Relaxed point defects in ZrNb2C2 (Fddd)

Each is one defect in a periodic cell, named by the atoms that it adds and removes. Nearby atoms may have rearranged, and its site needn't be the most stable one. Unless it was free, the lattice is the bulk crystal's, which may come from another functional.

One C vacancy (C23Nb24Zr12), relaxed in r2SCAN:
59
Lattice="-9.283 0 0 4.6415 0 9.4815 -4.6415 9.4942 0" pbc="T T T"
C -6.959 1.577 0.011
Zr -4.641 1.567 0.015
C -2.321 4.747 0.013
Zr -9.283 7.927 0.015
C -6.965 7.917 0.011
Nb -7.114 0.026 1.533
Nb -6.835 3.141 1.516
Nb -2.446 3.188 1.523
Nb -11.478 6.306 1.523
Nb -7.09 6.354 1.516
Nb -6.81 9.468 1.533
C 0 0 1.623
C -4.64 3.166 1.609
C -9.285 6.328 1.609
C -6.953 1.579 3.138
Nb 0.128 1.648 3.141
C -2.321 4.747 3.15
Nb -4.77 7.846 3.141
C -6.971 7.916 3.138
Nb -4.78 1.604 3.219
Nb -4.51 4.72 3.235
Nb -9.414 4.774 3.235
Nb -9.145 7.89 3.219
C -4.641 0 4.745
Zr -2.313 0.027 4.732
Zr -2.316 3.147 4.749
Zr -6.972 3.164 4.743
C -4.639 3.155 4.734
C -9.285 6.339 4.734
Zr -6.952 6.33 4.743
Zr -2.326 6.347 4.749
Zr -2.329 9.467 4.732
C -0.009 3.143 4.76
C -4.632 6.351 4.76
Nb -4.785 1.552 6.261
Nb 0.13 1.617 6.307
C 2.321 1.575 6.341
C -2.321 4.747 6.344
Nb -0.129 4.717 6.255
Nb -4.512 4.778 6.255
Nb -9.14 7.942 6.261
C -6.962 7.919 6.341
Nb -4.772 7.877 6.307
C -4.641 0 7.87
Nb 2.444 0.017 7.948
C 0.001 3.144 7.874
C -4.643 6.35 7.874
Nb -7.086 9.477 7.948
Nb 2.193 3.136 7.967
Nb -2.201 3.191 7.972
Nb -2.441 6.303 7.972
Nb -6.835 6.358 7.967
Zr -4.641 1.589 9.474
C 2.318 1.578 9.471
Zr -4.646 4.744 9.479
C -2.321 4.747 9.478
Zr 0.005 4.75 9.479
C -6.959 7.916 9.471
Zr -0.001 7.906 9.474
